Relaxed point defects in Y2TeO6 (P321)

Each is one defect in a periodic cell, named by the atoms that it adds and removes. Nearby atoms may have rearranged, and its site needn't be the most stable one. Unless it was free, the lattice is the bulk crystal's, which may come from another functional.

One interstitial He atom (HeO36Te6Y12), relaxed in r2SCAN with the lattice free:
55
Lattice="-4.5257 -7.851 0.0024 -9.062 0.0061 0.0024 0.0026 0.0015 -10.3956" pbc="T T T"
Te -13.57 -7.829 -10.375
Y -10.095 -7.824 -10.381
Y -6.229 -4.853 -10.377
Y -1.723 -2.991 -10.374
He -7.5 -2.651 -10.377
O -12.099 -7.21 -9.31
O -5.735 -6.855 -9.268
O -9.26 -1.518 -9.247
O -8.83 -6.808 -8.854
O -10.484 -4.616 -8.864
O -4.559 -4.17 -8.917
O -3.109 -1.857 -8.901
O -5.849 -1.739 -8.873
O -7.761 -4.306 -8.819
Y -7.032 -7.844 -7.774
Y -3.244 -5.631 -7.792
Te -4.506 -2.597 -7.789
Y -7.775 -2.214 -7.753
Te -9.039 -5.244 -7.746
O -10.4 -6.073 -6.657
O -3.251 -3.575 -6.701
O -5.962 -3.222 -6.687
O -4.283 -1.045 -6.674
O -7.659 -6.001 -6.618
O -9.095 -3.66 -6.635
O -4.713 -6.297 -6.283
O -1.223 -0.967 -6.272
O -7.578 -0.606 -6.273
Y -10.09 -7.836 -5.182
Y -6.231 -4.853 -5.18
Y -10.78 -2.996 -5.175
Te -9.034 0.002 -5.18
O -12.1 -7.247 -4.087
O -5.74 -6.889 -4.077
O -9.236 -1.563 -4.087
O -8.828 -6.795 -3.659
O -10.503 -4.636 -3.685
O -7.779 -4.271 -3.672
O -4.523 -4.19 -3.741
O -3.09 -1.853 -3.703
O -5.832 -1.776 -3.724
Y -7.05 -7.829 -2.567
Y -12.303 -5.649 -2.582
Te -9.047 -5.219 -2.57
Te -4.488 -2.617 -2.614
Y -7.744 -2.196 -2.606
O -10.387 -6.059 -1.458
O -9.119 -3.626 -1.486
O -3.239 -3.58 -1.506
O -5.94 -3.255 -1.54
O -4.31 -1.052 -1.495
O -7.658 -5.959 -1.443
O -4.745 -6.283 -1.091
O -7.605 -0.563 -1.112
O -1.256 -0.949 -1.049
